Relaxed surfaces of Ac2TeBi (R-3m)

Miller indices refer to the conventional cell with roughly a = 4.8 Å, c = 23.6 Å. A slab's termination, or an adsorbate's site, needn't be the most stable one. Unless it was free, the lattice is the bulk crystal's, which may come from another functional.

A (10-14) slab (6 Ac, 3 Bi and 3 Te atoms), relaxed in RPBE:
12
Lattice="4.8671 0 0 0 9.6791 0 0 0 22.692" pbc="T T F"
Bi 2.434 7.23 7.69
Te 2.434 2.406 7.843
Ac 0 4.869 8.107
Ac 0 9.608 8.07
Bi 0 0 11.346
Te 0 4.84 11.346
Ac 2.434 7.247 11.305
Ac 2.434 2.432 11.387
Ac 0 0.071 14.622
Ac 0 4.811 14.585
Te 2.434 7.273 14.849
Bi 2.434 2.449 15.002

A (10-14) slab with H added as an adsorbate (12 Ac, 6 Bi, 1 H and 6 Te atoms), relaxed in RPBE with the first 16 atoms held:
25
Lattice="-9.7342 0 0 -4.8671 -9.6791 0 0 0 22.692" pbc="T T F"
Bi -7.301 -2.449 6.44
Bi -2.434 -2.449 6.44
Te -12.168 -7.273 6.593
Te -7.301 -7.273 6.593
Ac -9.734 -0.071 6.82
Ac -4.867 -0.071 6.82
Ac -9.734 -4.811 6.857
Ac -4.867 -4.811 6.857
Ac -12.168 -7.247 10.137
Ac -7.301 -7.247 10.137
Te -9.734 -4.84 10.096
Te -4.867 -4.84 10.096
Ac -7.301 -2.432 10.055
Ac -2.434 -2.432 10.055
Bi -4.867 0 10.096
Bi 0 0 10.096
Ac -4.867 -4.967 13.349
Ac -9.735 -9.524 13.373
Te -7.041 -2.415 13.434
Te -2.694 -2.414 13.434
Ac -9.735 -4.551 13.482
Ac -9.735 -0.247 13.487
Bi -12.161 -7.226 13.723
Bi -7.306 -7.228 13.722
H -9.735 -2.414 14.624

A (10-14) slab with H added as an adsorbate (12 Ac, 6 Bi, 1 H and 6 Te atoms), relaxed in RPBE with the first 16 atoms held:
25
Lattice="-9.7342 0 0 -4.8671 -9.6791 0 0 0 22.692" pbc="T T F"
Bi -7.301 -2.449 6.44
Bi -2.434 -2.449 6.44
Te -12.168 -7.273 6.593
Te -7.301 -7.273 6.593
Ac -9.734 -0.071 6.82
Ac -4.867 -0.071 6.82
Ac -9.734 -4.811 6.857
Ac -4.867 -4.811 6.857
Ac -12.168 -7.247 10.137
Ac -7.301 -7.247 10.137
Te -9.734 -4.84 10.096
Te -4.867 -4.84 10.096
Ac -7.301 -2.432 10.055
Ac -2.434 -2.432 10.055
Bi -4.867 0 10.096
Bi 0 0 10.096
Ac -9.735 -9.6 13.379
Ac -4.867 -9.637 13.381
Ac -4.867 -4.888 13.351
Te -7.258 -2.392 13.538
Te -2.476 -2.391 13.538
Bi -12.194 -7.258 13.697
Bi -7.274 -7.259 13.698
Ac -9.734 -4.837 13.795
H -9.74 -4.453 15.972

A (10-14) slab with H added as an adsorbate (12 Ac, 6 Bi, 1 H and 6 Te atoms), relaxed in RPBE with the first 16 atoms held:
25
Lattice="-9.7342 0 0 -4.8671 -9.6791 0 0 0 22.692" pbc="T T F"
Bi -7.301 -2.449 6.44
Bi -2.434 -2.449 6.44
Te -12.168 -7.273 6.593
Te -7.301 -7.273 6.593
Ac -9.734 -0.071 6.82
Ac -4.867 -0.071 6.82
Ac -9.734 -4.811 6.857
Ac -4.867 -4.811 6.857
Ac -12.168 -7.247 10.137
Ac -7.301 -7.247 10.137
Te -9.734 -4.84 10.096
Te -4.867 -4.84 10.096
Ac -7.301 -2.432 10.055
Ac -2.434 -2.432 10.055
Bi -4.867 0 10.096
Bi 0 0 10.096
H -7.301 -8.956 12.113
Ac -9.493 -9.321 13.319
Ac -5.108 -9.321 13.319
Ac -9.714 -4.682 13.373
Ac -4.887 -4.682 13.373
Te -7.301 -2.139 13.524
Te -2.434 -2.302 13.627
Bi -12.168 -7.072 13.681
Bi -7.301 -6.82 14.192

A (10-14) slab with CO added as an adsorbate (12 Ac, 6 Bi, 1 C, 1 O and 6 Te atoms), relaxed in RPBE with the first 16 atoms held:
26
Lattice="-9.7342 0 0 -4.8671 -9.6791 0 0 0 22.692" pbc="T T F"
Bi -7.301 -2.449 6.44
Bi -2.434 -2.449 6.44
Te -12.168 -7.273 6.593
Te -7.301 -7.273 6.593
Ac -9.734 -0.071 6.82
Ac -4.867 -0.071 6.82
Ac -9.734 -4.811 6.857
Ac -4.867 -4.811 6.857
Ac -12.168 -7.247 10.137
Ac -7.301 -7.247 10.137
Te -9.734 -4.84 10.096
Te -4.867 -4.84 10.096
Ac -7.301 -2.432 10.055
Ac -2.434 -2.432 10.055
Bi -4.867 0 10.096
Bi 0 0 10.096
Ac -9.735 -4.878 13.338
Ac -9.735 -9.637 13.374
Ac -4.867 -9.619 13.37
Ac -4.868 -4.899 13.41
Te -7.319 -2.41 13.584
Te -2.417 -2.41 13.584
Bi -12.151 -7.257 13.738
Bi -7.319 -7.258 13.738
C -4.874 -5.585 16.123
O -4.878 -5.915 17.228

A (10-14) slab with CO added as an adsorbate (12 Ac, 6 Bi, 1 C, 1 O and 6 Te atoms), relaxed in RPBE with the first 16 atoms held:
26
Lattice="-9.7342 0 0 -4.8671 -9.6791 0 0 0 22.692" pbc="T T F"
Bi -7.301 -2.449 6.44
Bi -2.434 -2.449 6.44
Te -12.168 -7.273 6.593
Te -7.301 -7.273 6.593
Ac -9.734 -0.071 6.82
Ac -4.867 -0.071 6.82
Ac -9.734 -4.811 6.857
Ac -4.867 -4.811 6.857
Ac -12.168 -7.247 10.137
Ac -7.301 -7.247 10.137
Te -9.734 -4.84 10.096
Te -4.867 -4.84 10.096
Ac -7.301 -2.432 10.055
Ac -2.434 -2.432 10.055
Bi -4.867 0 10.096
Bi 0 0 10.096
Ac -4.867 -4.85 13.332
Ac -9.734 -4.837 13.338
Ac -9.734 -9.602 13.372
Ac -4.867 -9.574 13.441
Te -7.288 -2.4 13.593
Te -2.447 -2.4 13.593
Bi -12.153 -7.199 13.735
Bi -7.316 -7.199 13.735
C -4.867 -8.638 16.114
O -4.867 -8.209 17.185
